Relaxed structures: ScAl2P3

In ScAl2P3, one P atom in 12 (next to 6 Al) was replaced by C or Se. All runs used one cell of 24 atoms, in which the atoms and the lattice relaxed.

C substituting for P (next to 6 Al) in ScAl2P3 (P-6m2), 1 in 12, relaxed in PBE (GPAW):
{"group": "P-6m2", "cell": {"a": 7.146, "c": 8.976}, "sites": [["Al", "2h", "1/3", "2/3", 0.1568], ["Al", "6n", 0.2942, 0.1471, 0.1473], ["C", "1a", 0, 0, 0], ["P", "2i", "2/3", "1/3", 0.3001], ["P", "3j", 0.5001, 0.0002, 0], ["P", "6n", 0.1668, 0.3337, 0.3143], ["Sc", "1d", "1/3", "2/3", 0.5], ["Sc", "3k", 0.3424, 0.1712, 0.5]]}

Se substituting for P (next to 6 Al) in ScAl2P3 (P-6m2), 1 in 12, relaxed in PBE (GPAW):
{"group": "P-6m2", "cell": {"a": 7.268, "c": 9.104}, "sites": [["Al", "2h", "1/3", "2/3", 0.1591], ["Al", "6n", 0.3484, 0.1742, 0.1652], ["P", "2i", "2/3", "1/3", 0.3203], ["P", "3j", 0.5013, 0.0027, 0], ["P", "6n", 0.1665, 0.333, 0.3098], ["Sc", "1d", "1/3", "2/3", 0.5], ["Sc", "3k", 0.3275, 0.1637, 0.5], ["Se", "1a", 0, 0, 0]]}
